Relaxed structures: I4/mmm In(101) on I4/mmm Ba2ZnN2(110)

8 cells of In(101) on 2 of Ba2ZnN2(110), with [10-1] along [1-10]; the film is strained by +1.7% and −2.4% in the plane and +0.8% along its normal. The learned potential PET-MAD placed the film on the substrate, for up to three pairs of terminations. DFT then relaxed up to 6 Å on each side of the interface, with the rest of the substrate held and the rest of the film rigid, and the same atoms of each slab alone.

The interface (Ba32In40N32Zn16), relaxed in r2SCAN+rVV10:
120
Lattice="5.863 0 0 0 12.9142 0 0 0 48" pbc="T T F"
Ba 0 2.092 6.878
Ba 2.933 4.366 6.878
Zn 5.853 6.453 6.905
Ba 2.932 8.55 6.878
Ba 0.001 10.823 6.878
Zn 2.921 12.91 6.905
N 2.927 1.811 7.018
N 5.839 4.637 7.021
N 5.858 8.268 7.018
N 2.908 11.095 7.021
Zn 5.858 0 9.701
N 5.857 1.819 9.694
N 2.921 4.638 9.695
Zn 2.926 6.457 9.701
N 2.925 8.277 9.694
N 5.852 11.095 9.695
Ba 2.93 2.002 9.79
Ba 5.86 4.459 9.792
Ba 5.862 8.46 9.79
Ba 2.929 10.916 9.792
Zn 2.931 0 12.708
N 2.931 1.824 12.708
Ba 0 2.006 12.708
Ba 2.931 4.451 12.708
N 0 4.633 12.708
Zn 0 6.457 12.708
N 0 8.281 12.708
Ba 2.931 8.463 12.708
Ba 0 10.908 12.708
N 2.931 11.09 12.708
Zn 0 0 15.64
N 0 1.824 15.64
Ba 2.931 2.006 15.64
Ba 0 4.451 15.64
N 2.931 4.633 15.64
Zn 2.931 6.457 15.64
N 2.931 8.281 15.64
Ba 0 8.463 15.64
Ba 2.931 10.908 15.64
N 0 11.09 15.64
Zn 2.931 0 18.571
N 2.931 1.824 18.571
Ba 0 2.006 18.571
Ba 2.931 4.451 18.571
N 0 4.633 18.571
Zn 0 6.457 18.571
N 0 8.281 18.571
Ba 2.931 8.463 18.571
Ba 0 10.908 18.571
N 2.931 11.09 18.571
Zn 0 0 21.503
N 0 1.824 21.503
Ba 2.931 2.006 21.503
Ba 0 4.451 21.503
N 2.931 4.633 21.503
Zn 2.931 6.457 21.503
N 2.931 8.281 21.503
Ba 0 8.463 21.503
Ba 2.931 10.908 21.503
N 0 11.09 21.503
Ba 5.85 1.999 24.411
Ba 2.92 4.465 24.403
Ba 2.948 8.46 24.412
Ba 0.013 10.921 24.406
Zn 2.932 0.006 24.471
N 2.915 1.827 24.49
N 5.848 4.639 24.48
Zn 0.003 6.461 24.461
N 0.023 8.281 24.479
N 2.95 11.099 24.489
Zn 5.861 0.006 27.219
Zn 2.936 6.475 27.215
N 5.811 1.84 27.263
Ba 2.9 2.053 27.329
Ba 5.837 4.476 27.322
N 2.888 4.65 27.288
N 2.987 8.312 27.26
Ba 0.04 8.51 27.316
Ba 2.959 10.936 27.345
N 0.042 11.097 27.297
In 5.807 1.446 29.63
In 3.033 7.909 29.628
In 2.884 4.85 29.727
In 0.041 11.298 29.754
In 0.088 7.025 30.516
In 2.917 0.593 30.575
In 5.834 4.073 30.77
In 2.947 10.517 30.833
In 4.396 2.327 32.992
In 4.349 8.689 32.985
In 4.388 5.579 33.13
In 1.236 0.671 33.166
In 1.708 3.904 33.157
In 1.528 7.227 33.156
In 1.06 10.415 33.179
In 4.216 12.07 33.187
In 5.054 0.74 35.777
In 2.122 2.355 35.777
In 5.054 3.969 35.777
In 2.122 5.583 35.777
In 5.054 7.197 35.777
In 2.122 8.812 35.777
In 5.054 10.426 35.777
In 2.122 12.04 35.777
In 3.144 0.727 38.421
In 0.212 2.341 38.421
In 3.144 3.956 38.421
In 0.212 5.57 38.421
In 3.144 7.184 38.421
In 0.212 8.799 38.421
In 3.144 10.413 38.421
In 0.212 12.027 38.421
In 1.244 0.729 41.127
In 4.176 2.343 41.127
In 1.244 3.958 41.127
In 4.176 5.572 41.127
In 1.244 7.186 41.127
In 4.176 8.8 41.127
In 1.244 10.415 41.127
In 4.176 12.029 41.127

The strained slab of I4/mmm In(101) alone (In40), relaxed in r2SCAN+rVV10:
40
Lattice="5.863 0 0 0 12.9142 0 0 0 24" pbc="T T F"
In 3.134 0.75 6.63
In 0.204 2.364 6.623
In 3.135 3.978 6.623
In 0.201 5.594 6.626
In 3.131 7.208 6.627
In 0.197 8.822 6.628
In 3.129 10.436 6.627
In 0.2 12.049 6.628
In 1.311 0.734 9.358
In 4.246 2.349 9.357
In 1.314 3.961 9.357
In 4.244 5.576 9.357
In 1.312 7.19 9.359
In 4.243 8.805 9.358
In 1.31 10.419 9.359
In 4.242 12.033 9.36
In 5.231 0.745 12
In 2.299 2.359 12
In 5.231 3.974 12
In 2.299 5.588 12
In 5.231 7.202 12
In 2.299 8.816 12
In 5.231 10.431 12
In 2.299 12.045 12
In 3.321 0.732 14.644
In 0.389 2.346 14.644
In 3.321 3.96 14.644
In 0.389 5.575 14.644
In 3.321 7.189 14.644
In 0.389 8.803 14.644
In 3.321 10.418 14.644
In 0.389 12.032 14.644
In 1.421 0.734 17.35
In 4.353 2.348 17.35
In 1.421 3.962 17.35
In 4.353 5.576 17.35
In 1.421 7.191 17.35
In 4.353 8.805 17.35
In 1.421 10.419 17.35
In 4.353 12.034 17.35
